Relaxed structures: bilayer TaTe4Cl

The layers stand free in vacuum.

One layer alone (2 Cl, 2 Ta and 8 Te atoms), relaxed in r2SCAN+rVV10:
12
Lattice="6.6801 -0.0392 0 -3.3711 8.0678 0 0 0 25.92" pbc="T T F"
Te -0.2 6.56 14.001
Te 3.145 7.625 14.002
Te 3.183 1.056 15.168
Te 3.133 5.06 15.167
Cl -0.183 3.079 15.333
Ta -1.868 7.111 16.256
Ta 1.472 7.091 16.256
Cl 3.158 3.059 17.18
Te -0.157 1.074 17.348
Te -0.207 5.077 17.343
Te 3.14 6.538 18.511
Te -0.195 7.642 18.512
